Relaxed structures from a DFT study of H2O adsorbed on Pt(111)

They can include metastable forms and reference structures, such as a clean host or a free molecule. Learned potentials proposed many of the starting structures, and made any amorphous part.

A slab (H2OPt76), relaxed in rev-vdW-DF2 with the first 38 atoms held:
79
Lattice="12.1874 0 0 -6.0937 10.5546 0 0 0 22.5" pbc="T T F"
Pt 0 0 6
Pt 4.811 0.555 6
Pt 9.622 1.111 6
Pt 2.245 1.667 6
Pt 7.056 2.222 6
Pt -0.321 2.777 6
Pt 4.49 3.333 6
Pt 9.301 3.889 6
Pt 1.924 4.444 6
Pt 6.735 5 6
Pt -0.641 5.555 6
Pt 4.169 6.111 6
Pt -3.207 6.666 6
Pt 1.604 7.222 6
Pt 6.414 7.777 6
Pt -0.962 8.333 6
Pt 3.849 8.888 6
Pt -3.528 9.444 6
Pt 1.283 9.999 6
Pt 3.207 0.37 8.283
Pt 8.018 0.926 8.283
Pt 0.641 1.481 8.283
Pt 5.452 2.037 8.283
Pt 10.263 2.592 8.283
Pt 2.886 3.148 8.283
Pt 7.697 3.703 8.283
Pt 0.321 4.259 8.283
Pt 5.132 4.814 8.283
Pt -2.245 5.37 8.283
Pt 2.566 5.925 8.283
Pt 7.377 6.481 8.283
Pt 0 7.036 8.283
Pt 4.811 7.592 8.283
Pt -2.566 8.147 8.283
Pt 2.245 8.703 8.283
Pt -5.132 9.258 8.283
Pt -0.321 9.814 8.283
Pt 4.49 10.369 8.283
Pt 1.608 0.187 10.537
Pt 6.415 0.74 10.543
Pt 3.852 1.852 10.543
Pt 1.288 2.961 10.538
Pt 6.096 3.52 10.538
Pt -1.281 4.074 10.543
Pt 3.529 4.63 10.542
Pt 8.337 5.185 10.538
Pt 0.962 5.738 10.544
Pt 5.772 6.298 10.543
Pt -1.604 6.849 10.543
Pt 3.206 7.406 10.538
Pt -4.17 7.963 10.543
Pt 0.643 8.514 10.538
Pt 5.454 9.073 10.543
Pt -1.922 9.627 10.543
Pt 11.223 1.296 10.556
Pt 8.667 2.399 10.559
Pt 2.891 10.189 10.555
Pt 0.021 0.002 12.83
Pt 4.81 0.567 12.839
Pt 2.25 1.679 12.838
Pt 7.039 2.241 12.83
Pt -0.304 2.803 12.832
Pt 4.49 3.348 12.837
Pt 9.304 3.923 12.831
Pt 1.931 4.456 12.838
Pt 6.738 5.013 12.836
Pt -0.635 5.571 12.841
Pt 4.173 6.12 12.838
Pt -3.204 6.682 12.837
Pt 1.609 7.233 12.837
Pt 6.42 7.786 12.84
Pt -0.961 8.344 12.836
Pt 3.859 8.882 12.835
Pt -3.521 9.455 12.838
Pt 1.272 10 12.829
Pt 9.617 1.131 12.871
O 9.717 1.061 15.237
H 9.894 0.108 15.377
H 10.573 1.506 15.395
